Relaxed structures from a DFT study of an O vacancy holding one H in amorphous In-Ga-Zn oxide (In:Ga:Zn = 1:1:4)

They can include metastable forms and reference structures, such as a clean host or a free molecule. Learned potentials proposed many of the starting structures, and made any amorphous part.

A periodic cell (Ga12HIn12O83Zn48, charge +1), relaxed in r2SCAN:
156
Lattice="12.5209 0 0 0 12.5209 0 0 0 12.5209" pbc="T T T"
O 5.92 4.495 0.121
Zn 11.938 8.155 0.181
Zn 7.668 10.646 0.23
O 8.689 9.044 0.332
Zn 11.186 1.857 0.387
O 2.995 3.667 0.438
Ga 7.444 7.692 0.351
O 5.271 1.112 0.617
In 9.857 5.338 0.557
O 5.816 8.47 0.684
Ga 3.65 1.94 0.771
O 8.445 3.821 0.831
O 0.26 2.745 1.028
In 2.164 9.403 1.018
O 0.745 5.476 1.214
In 1.157 0.446 1.336
O 8.208 6.511 1.589
In 6.657 4.812 2.042
O 12.467 8.59 1.966
O 10.92 11.237 1.966
O 7.401 11.257 2.034
In 9.221 12.444 2.039
Zn 6.229 0.35 2.071
O 10.392 1.682 2.123
O 1.941 11.157 2.083
Ga 12.405 4.192 2.191
O 2.803 1.391 2.328
O 2.918 8.004 2.335
Zn 1.274 6.912 2.416
Zn 8.871 2.868 2.524
O 10.679 4.802 2.454
In 4.959 8.337 2.635
Ga 11.35 9.73 2.841
O 7.803 1.226 2.926
O 5.05 3.508 3.147
O 5.434 6.281 3.093
Zn 8.678 7.657 3.084
Zn 3.36 11.575 3.318
O 0.385 0.606 3.511
O 4.979 0.198 3.632
O 7.989 4.241 3.616
O 6.87 8.517 3.579
Zn 7.79 10.185 3.602
O 9.706 9.239 3.669
Zn 1.805 2.061 3.789
O 0.349 3.358 3.791
Zn 11.377 1.756 3.876
Ga 4.924 1.982 4.118
Zn 4.339 5.054 4.132
O 0.506 6.55 4.148
Zn 9.739 5.14 4.165
O 4.425 10.011 4.241
O 12.207 10.067 4.487
Zn 6.657 6.923 4.708
Ga 0.537 11.72 4.724
O 8.689 6.674 4.79
Zn 8.201 0.971 4.855
O 9.848 2.082 4.922
Zn 5.656 11.384 5.015
O 7.61 11.438 5.039
Zn 0.303 8.202 5.064
O 2.346 11.626 5.128
O 3.296 2.04 5.201
O 6.353 2.153 5.321
Zn 7.03 3.981 5.276
In 0.436 4.82 5.294
O 2.765 4.926 5.281
Zn 10.338 9.409 5.505
O 5.7 5.415 5.678
O 10.886 4.824 5.826
Zn 3.144 9.821 5.771
O 1.846 8.453 6.198
O 12.184 12.454 6.162
Zn 3.228 0.325 6.402
Ga 2.785 3.393 6.357
Zn 2.55 6.633 6.398
Zn 9.796 3.187 6.474
O 11.331 8.066 6.459
O 0.948 3.097 6.694
Zn 8.429 6.338 6.675
O 5.141 12.52 6.679
O 8.229 4.339 6.784
O 8.163 0.76 6.92
Zn 8.164 11.293 6.94
Ga 6.392 1.339 7.007
O 6.884 7.554 7.001
O 9.977 10.472 7.124
O 0.905 5.836 7.228
Ga 5.563 6.286 7.323
Zn 0.448 1.335 7.365
In 11.295 6.213 7.466
O 3.973 7.076 7.547
Ga 11.502 11.477 7.607
O 3.527 10.401 7.693
H 11.558 3.68 7.879
Zn 0.765 8.405 7.95
O 2.231 0.703 8.03
O 3.225 3.725 8.079
O 6.773 10.655 8.137
O 0.211 10.288 8.215
Zn 9.565 1.291 8.283
O 6.191 2.519 8.322
O 9.393 6.66 8.297
Zn 10.243 8.682 8.406
Zn 5.021 11.474 8.44
Zn 7.568 3.846 8.532
Zn 6.935 8.734 8.546
Zn 1.94 11.242 8.496
O 11.634 4.319 8.611
O 11.648 0.53 8.659
Zn 3.771 8.671 8.662
In 1.318 4.35 8.783
O 6.074 5.398 8.874
Zn 4.92 3.807 8.999
O 11.785 7.548 9.125
O 2.027 8.483 9.466
O 9.034 12.363 9.493
O 8.726 9.114 9.563
O 5.383 8.559 9.796
Zn 7.836 10.906 9.797
Zn 8.456 6.246 9.881
O 4.377 0.007 10.004
In 2.941 1.616 9.958
In 10.292 3.391 10.016
O 1.119 2.681 10.191
O 8.414 4.299 10.228
O 1.406 11.532 10.358
Zn 12.509 0.465 10.452
O 1.143 5.534 10.529
Zn 5.588 6.694 10.455
Zn 0.686 9.654 10.489
O 4.321 3.07 10.642
Zn 11.821 6.29 10.647
Zn 2.319 7.125 10.857
Ga 8.909 0.702 11.098
O 3.924 6.096 11.147
O 7.358 1.616 11.211
O 10.451 1.719 11.176
O 7.353 6.866 11.239
Zn 9.677 8.762 11.22
Zn 5.797 0.478 11.327
O 6.542 11.065 11.269
O 11.419 9.695 11.421
Zn 3.073 11.677 11.408
O 11.248 4.497 11.558
Zn 5.269 9.505 11.553
Zn 7.321 3.425 11.793
Ga 4.256 4.465 11.901
In 1.035 4.015 12.037
O 10.528 7.036 11.958
O 1.246 8.305 12.027
O 2.577 0.932 12.107
O 3.645 10.153 12.289
O 12.252 0.189 12.384
Zn 11.043 11.192 12.503
O 9.203 12.022 12.469

A periodic cell (Ga12HIn12O83Zn48, charge +1), relaxed in HSE06:
156
Lattice="12.5209 0 0 0 12.5209 0 0 0 12.5209" pbc="T T T"
Zn 11.035 11.188 0.012
O 5.923 4.475 0.134
Zn 11.944 8.17 0.205
Zn 7.676 10.645 0.24
Ga 7.451 7.683 0.328
O 8.683 9.038 0.306
Zn 11.196 1.866 0.379
O 3.007 3.66 0.42
O 5.253 1.097 0.625
In 9.866 5.344 0.553
O 5.828 8.461 0.679
Ga 3.642 1.935 0.771
O 8.457 3.842 0.821
O 0.255 2.772 1.009
In 2.202 9.406 1.019
O 0.775 5.478 1.223
In 1.166 0.432 1.338
O 8.208 6.516 1.574
In 6.664 4.824 2.033
O 12.448 8.588 1.996
O 10.89 11.232 1.989
O 7.41 11.265 2.037
In 9.215 12.455 2.029
Zn 6.221 0.348 2.084
O 10.385 1.683 2.111
O 1.96 11.154 2.066
Ga 12.411 4.206 2.18
O 2.774 1.408 2.314
O 2.937 8.012 2.332
O 10.693 4.828 2.439
Zn 1.269 6.928 2.43
Zn 8.854 2.862 2.496
In 4.972 8.311 2.612
O 7.808 1.22 2.921
Ga 11.337 9.732 2.859
O 5.44 6.274 3.076
Zn 8.661 7.662 3.08
O 5.051 3.5 3.156
Zn 3.353 11.543 3.345
O 0.38 0.597 3.511
O 4.961 0.207 3.633
O 7.985 4.237 3.593
O 6.853 8.522 3.573
Zn 7.785 10.188 3.603
O 9.695 9.24 3.676
Zn 1.791 2.06 3.79
O 0.34 3.369 3.781
Zn 11.372 1.769 3.854
Ga 4.911 1.983 4.13
Zn 4.339 5.048 4.119
Zn 9.737 5.141 4.148
O 0.515 6.555 4.168
O 4.419 10.01 4.261
O 12.194 10.077 4.499
Zn 6.654 6.932 4.709
Ga 0.527 11.727 4.738
O 8.677 6.664 4.773
Zn 8.203 0.976 4.856
O 9.856 2.07 4.931
Zn 5.643 11.396 5.022
O 7.597 11.44 5.039
Zn 0.286 8.202 5.093
O 2.331 11.626 5.142
O 3.285 2.048 5.208
O 6.347 2.15 5.319
Zn 7.02 3.981 5.253
In 0.427 4.82 5.288
O 2.752 4.929 5.259
Zn 10.336 9.424 5.509
O 5.696 5.422 5.664
O 10.89 4.838 5.824
Zn 3.136 9.819 5.791
O 1.832 8.453 6.215
O 12.193 12.458 6.179
Ga 2.76 3.41 6.345
Zn 3.219 0.336 6.411
Zn 2.542 6.628 6.39
Zn 9.801 3.203 6.462
O 11.296 8.059 6.468
O 5.134 0.008 6.686
O 0.936 3.093 6.679
Zn 8.434 6.324 6.663
O 8.219 4.331 6.762
O 8.153 0.764 6.926
Zn 8.157 11.301 6.936
Ga 6.389 1.342 6.999
O 6.893 7.546 6.993
O 9.978 10.491 7.117
O 0.902 5.824 7.223
Ga 5.563 6.29 7.306
Zn 0.453 1.335 7.39
In 11.306 6.206 7.469
O 3.985 7.103 7.5
Ga 11.508 11.471 7.607
O 3.523 10.405 7.709
H 11.604 3.685 7.889
O 3.216 3.797 8.043
Zn 0.771 8.405 7.974
O 2.238 0.714 8.053
O 6.775 10.658 8.142
O 0.213 10.287 8.216
Zn 9.556 1.27 8.299
O 6.181 2.518 8.309
O 9.403 6.635 8.285
Zn 10.241 8.659 8.38
Zn 5.019 11.478 8.442
Zn 7.565 3.832 8.509
Zn 6.932 8.737 8.533
Zn 1.935 11.247 8.505
O 11.657 4.321 8.618
O 11.66 0.503 8.677
Zn 3.765 8.663 8.657
In 1.335 4.378 8.8
O 6.064 5.401 8.852
Zn 4.906 3.804 8.969
O 11.785 7.534 9.121
O 2.033 8.467 9.485
O 9.031 12.355 9.515
O 8.741 9.098 9.551
O 5.383 8.555 9.786
Zn 7.846 10.887 9.798
Zn 8.446 6.22 9.861
O 4.375 0.016 10.013
In 2.943 1.619 9.986
In 10.294 3.387 10
O 1.17 2.733 10.194
O 8.414 4.282 10.205
Zn 5.586 6.691 10.434
O 1.413 11.504 10.374
Zn 12.49 0.381 10.465
O 1.145 5.542 10.547
Zn 0.7 9.635 10.514
O 4.318 3.083 10.622
Zn 11.816 6.281 10.65
Zn 2.323 7.12 10.89
Ga 8.91 0.704 11.106
O 7.361 1.61 11.233
O 10.439 1.73 11.176
O 3.936 6.094 11.164
O 7.354 6.858 11.222
Zn 9.697 8.756 11.214
Zn 5.805 0.472 11.339
O 6.554 11.059 11.273
O 11.428 9.699 11.442
Zn 3.088 11.677 11.405
O 11.224 4.503 11.541
Zn 5.282 9.504 11.55
Zn 7.338 3.431 11.787
Ga 4.271 4.459 11.897
In 1.055 4.024 12.04
O 10.547 7.037 11.978
O 2.572 0.927 12.107
O 1.258 8.314 12.06
O 3.655 10.15 12.282
O 12.255 0.183 12.406
O 9.205 12.028 12.476

A periodic cell (Ga12HIn12O83Zn48, charge +1), relaxed in r2SCAN:
156
Lattice="12.5209 0 0 0 12.5209 0 0 0 12.5209" pbc="T T T"
O 5.962 4.479 0.088
O 9.147 11.971 0.055
Ga 7.261 7.521 0.183
Zn 11.948 8.035 0.196
Zn 7.635 10.586 0.328
O 3.046 3.656 0.45
O 8.559 8.881 0.442
Zn 11.185 1.965 0.452
In 9.853 5.246 0.519
O 5.294 1.09 0.641
O 5.716 8.393 0.602
Ga 3.663 1.907 0.736
O 8.407 3.75 0.878
In 2.093 9.431 1.002
O 0.322 2.739 1.097
O 0.816 5.479 1.232
In 1.141 0.493 1.302
O 8.137 6.421 1.451
In 6.668 4.759 2.036
O 12.499 8.614 1.955
O 10.987 11.28 1.988
Zn 6.288 0.375 2.101
O 1.917 11.194 2.077
O 7.435 11.261 2.117
In 9.271 12.453 2.112
O 10.409 1.729 2.21
Ga 12.438 4.228 2.212
O 2.853 1.372 2.319
O 2.947 8.059 2.295
O 10.711 4.876 2.431
Zn 1.392 6.903 2.39
Zn 8.679 8.057 2.369
Zn 8.875 2.882 2.595
In 4.969 8.352 2.615
Ga 11.419 9.774 2.888
O 7.852 1.23 3.024
O 5.468 6.282 3.071
O 5.151 3.525 3.232
Zn 3.4 11.662 3.225
O 6.964 8.517 3.393
O 0.449 0.655 3.466
O 9.741 9.169 3.521
O 5.022 0.222 3.635
Zn 1.856 2.117 3.745
O 8.077 4.332 3.686
Zn 7.798 10.196 3.707
O 0.371 3.386 3.812
Zn 11.441 1.756 3.904
Zn 9.781 5.419 4.05
O 0.662 6.537 4.113
Ga 4.958 1.984 4.177
Zn 4.41 5.082 4.199
O 4.476 9.993 4.192
Zn 6.854 6.894 4.489
O 12.31 10.122 4.493
Ga 0.681 11.748 4.617
O 8.792 6.849 4.943
Zn 8.222 0.914 4.978
Zn 0.373 8.23 4.969
Zn 5.606 11.402 5.026
O 9.979 1.839 5.108
O 7.568 11.451 5.097
O 2.47 11.648 5.052
O 3.31 2.048 5.216
Zn 7.056 3.943 5.307
In 0.474 4.862 5.307
O 6.408 2.116 5.372
O 2.866 4.91 5.373
Zn 9.858 8.478 5.392
O 5.86 5.49 5.639
O 10.901 4.924 5.701
Zn 3.158 9.826 5.712
Zn 9.84 3.374 6.109
O 12.373 12.398 6.133
O 1.885 8.459 6.172
O 11.469 7.877 6.265
Zn 3.164 0.324 6.44
Ga 2.746 3.356 6.41
Zn 2.535 6.639 6.439
O 0.897 3.108 6.669
O 5.093 12.513 6.689
Zn 8.325 6.248 6.756
O 8.302 4.234 6.851
O 9.725 9.868 6.859
Ga 11.315 11.011 6.896
Zn 8.132 11.119 6.944
H 10.217 12.184 7.037
O 8.111 0.695 7.094
Ga 6.364 1.294 7.073
O 6.912 7.613 7.074
O 0.909 5.816 7.239
Ga 5.581 6.36 7.264
Zn 0.256 1.358 7.371
In 11.273 6.193 7.48
O 3.972 7.065 7.585
O 3.415 10.443 7.671
Zn 0.668 8.421 7.877
O 2.093 0.72 8.018
O 0.029 10.296 7.994
O 3.097 3.555 8.187
O 6.739 10.657 8.219
Zn 9.755 0.628 8.272
O 6.066 2.56 8.281
O 9.358 6.683 8.296
Zn 1.72 11.253 8.377
Zn 4.952 11.433 8.429
Zn 10.087 8.643 8.478
Zn 7.519 3.745 8.577
Zn 3.675 8.71 8.627
In 1.097 4.259 8.749
Zn 6.913 8.717 8.651
O 6.07 5.381 8.792
O 11.416 1.518 8.852
O 11.512 4.638 8.87
Zn 4.832 3.895 8.976
O 11.717 7.662 9.106
O 1.926 8.506 9.422
O 8.64 9.082 9.718
In 2.967 1.69 9.848
O 5.278 8.582 9.792
O 9.14 12.155 9.757
Zn 8.51 6.053 9.857
Zn 7.759 10.864 9.904
O 4.308 -0.001 9.971
In 10.594 3.273 10.066
O 8.584 4.108 10.138
O 1.074 2.627 10.27
Zn 5.5 6.684 10.304
O 1.203 11.538 10.26
Zn 0.095 0.717 10.446
O 1.148 5.494 10.514
Zn 11.781 6.174 10.49
Zn 0.577 9.598 10.499
O 4.348 3.075 10.634
Zn 2.27 7.104 10.797
O 7.238 1.552 11.112
O 3.9 6.08 11.118
O 7.29 6.771 11.07
Ga 8.804 0.66 11.219
Zn 5.698 0.408 11.345
Zn 9.667 8.704 11.313
Zn 2.909 11.68 11.269
O 10.117 1.879 11.438
O 6.484 11.021 11.382
Zn 5.145 9.511 11.547
O 11.371 9.658 11.539
Zn 7.35 3.325 11.789
O 11.348 4.367 11.753
Ga 4.285 4.465 11.89
O 10.526 6.941 11.892
O 1.229 8.272 12.011
O 2.558 0.929 12.077
In 1.08 4.043 12.083
O 3.52 10.205 12.221
O 12.199 0.295 12.341
Zn 11.052 11.256 12.489

A periodic cell (Ga12HIn12O83Zn48, charge +1), relaxed in HSE06:
156
Lattice="12.5209 0 0 0 12.5209 0 0 0 12.5209" pbc="T T T"
O 5.955 4.459 0.104
O 9.156 11.979 0.056
Ga 7.265 7.515 0.166
Zn 11.953 8.058 0.212
Zn 7.646 10.591 0.327
O 3.045 3.656 0.427
O 8.552 8.877 0.428
Zn 11.195 1.958 0.455
In 9.866 5.259 0.527
O 5.28 1.088 0.644
O 5.724 8.386 0.598
Ga 3.657 1.913 0.731
O 8.423 3.775 0.867
In 2.124 9.433 0.996
O 0.317 2.759 1.091
O 0.836 5.48 1.24
In 1.165 0.489 1.311
O 8.133 6.426 1.441
In 6.67 4.772 2.029
O 12.488 8.615 1.978
O 10.957 11.275 2.011
Zn 6.276 0.374 2.108
O 1.944 11.193 2.053
O 7.442 11.268 2.111
In 9.263 12.461 2.101
O 10.398 1.727 2.2
Ga 12.444 4.239 2.209
O 2.833 1.405 2.305
O 2.961 8.067 2.286
O 10.725 4.902 2.424
Zn 1.382 6.92 2.401
Zn 8.659 8.072 2.354
Zn 8.857 2.877 2.574
In 4.976 8.332 2.597
Ga 11.409 9.776 2.902
O 7.853 1.224 3.015
O 5.47 6.28 3.059
O 5.161 3.521 3.244
Zn 3.4 11.601 3.26
O 6.946 8.525 3.387
O 0.45 0.645 3.473
O 9.731 9.167 3.521
O 5.002 0.227 3.634
Zn 1.845 2.117 3.75
O 8.072 4.334 3.664
Zn 7.799 10.2 3.697
O 0.364 3.396 3.807
Zn 11.438 1.76 3.882
Zn 9.777 5.416 4.046
O 0.684 6.537 4.135
Ga 4.945 1.983 4.184
Zn 4.413 5.077 4.194
O 4.468 9.991 4.205
Zn 6.852 6.902 4.485
O 12.307 10.125 4.496
Ga 0.666 11.752 4.638
O 8.785 6.846 4.933
Zn 8.224 0.913 4.975
Zn 0.367 8.228 4.996
Zn 5.6 11.415 5.03
O 9.977 1.842 5.093
O 7.558 11.448 5.092
O 2.451 11.642 5.07
O 3.303 2.054 5.222
Zn 7.045 3.942 5.281
In 0.466 4.862 5.304
O 6.399 2.113 5.369
O 2.864 4.909 5.367
Zn 9.857 8.472 5.388
O 5.862 5.499 5.63
O 10.904 4.926 5.701
Zn 3.151 9.824 5.738
Zn 9.849 3.374 6.101
O 1.875 8.458 6.195
O 12.363 12.39 6.151
O 11.454 7.859 6.273
Zn 3.163 0.334 6.443
Ga 2.728 3.366 6.404
Zn 2.524 6.633 6.44
O 5.091 -0.001 6.694
O 0.889 3.107 6.656
Zn 8.326 6.236 6.745
O 8.294 4.224 6.824
O 9.73 9.869 6.853
Ga 11.311 11.006 6.913
Zn 8.132 11.125 6.935
H 10.203 12.178 7.027
O 8.111 0.698 7.089
Ga 6.369 1.294 7.064
O 6.917 7.603 7.074
O 0.905 5.794 7.237
Ga 5.581 6.364 7.253
Zn 0.257 1.363 7.383
In 11.282 6.181 7.487
O 3.979 7.078 7.555
O 3.415 10.445 7.688
Zn 0.662 8.425 7.901
O 2.097 0.728 8.03
O 0.023 10.298 8.009
O 3.08 3.57 8.175
O 6.743 10.659 8.218
Zn 9.764 0.618 8.281
O 6.069 2.548 8.278
O 9.365 6.659 8.282
Zn 1.715 11.262 8.387
Zn 4.953 11.441 8.431
Zn 7.514 3.745 8.548
Zn 10.08 8.621 8.46
Zn 3.665 8.701 8.627
Zn 6.908 8.723 8.641
In 1.098 4.257 8.758
O 6.056 5.376 8.772
O 11.411 1.533 8.852
O 11.523 4.626 8.87
Zn 4.826 3.878 8.953
O 11.709 7.641 9.103
O 1.925 8.498 9.439
O 8.649 9.069 9.715
Zn 8.501 6.038 9.842
O 5.278 8.577 9.786
O 9.13 12.161 9.761
In 2.969 1.693 9.861
Zn 7.769 10.853 9.9
O 4.311 0.015 9.975
In 10.597 3.28 10.071
O 8.591 4.093 10.109
O 1.086 2.629 10.273
Zn 5.496 6.681 10.289
O 1.207 11.544 10.27
Zn 0.108 0.728 10.47
O 1.151 5.481 10.522
Zn 11.783 6.166 10.496
Zn 0.593 9.61 10.521
O 4.339 3.085 10.621
Zn 2.265 7.098 10.817
O 7.256 1.55 11.144
O 3.908 6.081 11.13
O 7.287 6.753 11.064
Ga 8.82 0.665 11.22
Zn 9.683 8.703 11.312
Zn 2.921 11.688 11.268
Zn 5.711 0.411 11.353
O 10.153 1.864 11.42
O 6.495 11.019 11.38
Zn 5.156 9.512 11.544
O 11.379 9.666 11.555
O 11.34 4.379 11.748
Zn 7.362 3.333 11.79
Ga 4.29 4.465 11.884
O 10.539 6.944 11.91
O 1.236 8.284 12.032
O 2.559 0.932 12.075
In 1.081 4.049 12.09
O 3.521 10.198 12.202
O 12.222 0.289 12.372
Zn 11.06 11.26 12.516

A periodic cell (Ga12HIn12O83Zn48, charge +1), relaxed in r2SCAN:
156
Lattice="12.5209 0 0 0 12.5209 0 0 0 12.5209" pbc="T T T"
O 5.907 4.502 0.127
Zn 11.839 8.112 0.192
Zn 7.669 10.633 0.249
Zn 11.192 1.98 0.299
Ga 7.406 7.675 0.346
O 8.679 9.008 0.303
O 3.013 3.613 0.478
O 5.284 1.08 0.607
In 9.825 5.351 0.647
O 5.794 8.475 0.7
Ga 3.645 1.867 0.761
O 8.387 3.833 0.865
In 2.074 9.34 0.97
O 0.375 2.623 1.112
In 1.1 0.425 1.294
O 0.803 5.395 1.256
O 8.187 6.52 1.611
O 12.431 8.549 1.938
O 10.956 11.255 1.923
O 1.917 11.121 2.014
O 7.426 11.271 2.039
In 9.261 12.464 2.04
Zn 6.259 0.357 2.071
O 10.399 1.736 2.068
In 6.629 4.794 2.077
Ga 12.405 4.115 2.189
O 2.843 1.263 2.322
O 2.916 7.987 2.278
Zn 1.359 6.828 2.403
Zn 8.863 2.873 2.524
O 10.713 4.814 2.484
In 4.935 8.351 2.657
Ga 11.341 9.735 2.793
O 7.834 1.227 2.952
O 5.424 6.287 3.147
Zn 8.619 7.701 3.086
O 5.08 3.503 3.185
Zn 3.346 11.639 3.233
O 0.399 0.573 3.446
O 5.014 0.199 3.63
O 6.845 8.546 3.607
O 9.681 9.273 3.614
Zn 7.773 10.216 3.608
Zn 1.834 2.03 3.727
O 8.024 4.245 3.653
Zn 11.397 1.715 3.815
O 0.36 3.305 3.807
Ga 4.969 1.971 4.149
Zn 9.727 5.277 4.092
Zn 4.354 5.033 4.19
O 0.642 6.536 4.154
O 4.407 10.009 4.198
O 12.22 10.044 4.429
Ga 0.567 11.683 4.632
Zn 6.624 6.944 4.747
O 8.653 6.733 4.821
Zn 8.22 0.946 4.884
O 9.945 1.913 5.011
Zn 0.326 8.204 4.991
Zn 5.621 11.372 4.998
O 7.585 11.461 5.061
O 2.364 11.611 5.074
O 3.312 2.019 5.192
O 6.416 2.118 5.349
Zn 7.097 3.955 5.327
In 0.47 4.801 5.26
O 2.784 4.891 5.355
Zn 10.295 9.355 5.444
O 10.916 4.958 5.667
O 5.73 5.342 5.717
Zn 3.137 9.809 5.731
O 12.197 12.425 6.059
Zn 9.98 3.316 6.231
O 1.856 8.42 6.175
O 11.345 8.059 6.349
Zn 3.215 0.302 6.375
Ga 2.782 3.331 6.386
Zn 2.506 6.596 6.432
O 0.917 3.084 6.696
Zn 8.399 6.308 6.692
O 5.138 12.511 6.684
O 8.339 4.264 6.852
Zn 8.089 11.211 6.931
O 8.177 0.74 7.014
Ga 6.389 1.322 7.043
O 6.836 7.501 6.993
O 9.946 10.437 7.084
Zn 0.403 1.306 7.259
O 0.828 5.746 7.285
Ga 5.521 6.228 7.34
In 11.291 6.25 7.387
Ga 11.523 11.417 7.456
O 3.931 7.005 7.596
O 3.505 10.366 7.675
Zn 0.782 8.453 7.884
O 2.174 0.686 7.984
O 3.148 3.577 8.149
H 9.908 4.394 8.146
O 0.235 10.31 8.13
O 6.726 10.601 8.145
O 10.781 3.952 8.234
Zn 9.607 0.796 8.27
O 6.171 2.524 8.33
O 9.408 6.62 8.293
Zn 10.18 8.719 8.363
Zn 4.982 11.45 8.428
O 11.516 0.522 8.514
Zn 6.869 8.669 8.539
Zn 1.936 11.249 8.481
Zn 7.517 3.863 8.584
In 1.172 4.193 8.73
Zn 3.745 8.646 8.664
O 6.045 5.345 8.891
Zn 4.861 3.777 9.021
O 11.773 7.68 9.001
O 1.99 8.448 9.454
O 8.658 9.021 9.546
O 8.988 12.155 9.631
O 5.348 8.509 9.809
In 2.893 1.6 9.913
Zn 7.713 10.778 9.861
Zn 8.542 6.268 9.957
O 4.338 12.507 9.979
O 0.946 2.575 10.168
O 8.486 4.271 10.227
In 10.462 3.585 10.303
O 1.316 11.543 10.319
Zn 12.469 0.566 10.395
O 1.009 5.424 10.489
Zn 5.562 6.645 10.466
Zn 11.978 6.568 10.545
Zn 0.676 9.644 10.491
O 4.284 3.013 10.664
Zn 2.301 7.059 10.81
O 10.427 1.676 10.983
Ga 8.861 0.695 11.106
O 3.875 6.022 11.118
O 7.32 1.627 11.159
Zn 9.654 8.751 11.189
Zn 5.76 0.465 11.306
O 7.324 6.812 11.255
O 6.466 11.032 11.33
O 11.388 9.66 11.43
Zn 3.008 11.656 11.369
Zn 5.204 9.47 11.573
Zn 7.306 3.422 11.804
O 10.521 6.901 11.803
Ga 4.248 4.415 11.916
O 1.142 8.172 11.976
O 2.557 0.912 12.073
In 1.064 3.976 12.11
O 11.283 4.149 12.081
O 3.486 10.04 12.136
O 12.184 0.245 12.325
Zn 11.026 11.222 12.441
O 9.174 12.043 12.488
